Relaxed structures: Cmcm Sr2Ta2O7(010) on F-43m AlAs(110)

1 cell of Sr2Ta2O7(010) on 1 of AlAs(110), with [100] along [1-10]; the film is strained by +1.3% and −0.4% in the plane and −0.2% along its normal. The learned potential PET-MAD placed the film on the substrate, for up to three pairs of terminations. DFT then relaxed up to 6 Å on each side of the interface, with the rest of the substrate held and the rest of the film rigid, and the same atoms of each slab alone.

The interface (9 Al, 9 As, 28 O, 8 Sr and 8 Ta atoms), relaxed in r2SCAN+rVV10:
62
Lattice="4.0073 0 0 0 5.6672 0 0 0 56" pbc="T T F"
As 2 4.08 6.525
Al 4.004 5.238 7.204
Al 2.004 2.849 8.647
As 4.007 1.425 8.76
As 2.005 4.222 10.723
Al 0.002 5.653 10.763
As 0 1.417 12.746
Al 2.004 2.834 12.746
Al 0 0 14.749
As 2.004 4.25 14.749
As 0 1.417 16.753
Al 2.004 2.834 16.753
As 2.002 4.269 18.721
Al 4.006 0.016 18.778
Al 2.001 2.858 20.703
As 4.005 1.435 20.814
As 2 4.195 22.7
Al 4.004 5.511 22.703
O 4.003 0.545 24.462
Sr 2 2.107 24.875
O 4.004 3.457 25.337
Ta 4.004 5.098 26.057
O 1.999 5.344 26.301
O 4.003 1.163 27.561
O 4.002 4.125 27.875
Ta 4.003 2.494 28.901
Sr 1.999 5.348 28.954
O 1.999 2.492 29.091
O 4 1.101 30.407
O 4.005 3.93 30.402
O 1.999 5.347 31.683
Sr 1.999 2.514 31.869
Ta 4.003 5.347 31.89
O 4.004 1.134 33.111
O 4.001 3.892 33.11
O 1.999 2.514 34.475
Ta 4.003 2.513 34.749
O 4.002 1.162 36.024
O 4.003 3.862 36.026
Sr 1.999 5.345 36.17
Sr 4.003 2.512 38.203
O 1.998 1.028 38.345
O 2 3.995 38.351
Ta 1.999 5.347 39.624
O 4.003 5.349 39.897
O 2.001 1.058 41.263
O 1.998 3.97 41.263
Ta 1.999 2.514 42.483
Sr 4.003 5.348 42.503
O 4.003 2.513 42.688
O 1.997 1.101 43.973
O 2.001 3.93 43.968
O 4.003 5.347 45.249
Ta 2.009 5.348 45.45
Sr 0.004 2.514 45.456
O 1.999 1.131 46.675
O 1.996 3.904 46.681
O 4.004 2.511 48.06
Ta 2.004 2.506 48.4
Sr 4.005 5.333 49.039
O 2 1.057 49.507
O 2.002 3.946 49.52

The strained slab of Cmcm Sr2Ta2O7(010) alone (28 O, 8 Sr and 8 Ta atoms), relaxed in r2SCAN+rVV10:
44
Lattice="4.0073 0 0 0 5.6672 0 0 0 38.4" pbc="T T F"
O 3.999 0.939 6.83
O 3.999 3.736 7
Sr 1.996 2.301 7.319
Ta 3.999 5.233 8.036
O 1.995 5.318 8.37
O 3.999 1.115 9.68
O 3.998 4.02 9.816
Ta 4.001 2.503 10.969
Sr 1.997 5.336 10.972
O 1.995 2.498 11.146
O 3.996 1.1 12.459
O 4.001 3.929 12.454
O 1.995 5.345 13.735
Sr 1.995 2.512 13.921
Ta 3.999 5.345 13.942
O 4 1.133 15.163
O 3.997 3.89 15.162
O 1.995 2.512 16.527
Ta 3.999 2.511 16.801
O 3.998 1.16 18.075
O 3.999 3.86 18.078
Sr 1.995 5.344 18.222
Sr 3.999 2.51 20.254
O 1.994 1.026 20.397
O 1.996 3.993 20.403
Ta 1.995 5.346 21.675
O 3.999 5.347 21.949
O 1.996 1.056 23.315
O 1.994 3.968 23.315
Ta 1.995 2.512 24.534
Sr 3.999 5.346 24.555
O 3.999 2.511 24.739
O 1.993 1.1 26.025
O 1.997 3.929 26.02
O 3.999 5.345 27.301
Sr 0 2.512 27.508
Ta 2.005 5.346 27.502
O 1.995 1.129 28.726
O 1.992 3.902 28.733
O 4 2.51 30.111
Ta 2 2.504 30.452
Sr 4 5.331 31.091
O 1.996 1.056 31.559
O 1.998 3.944 31.572
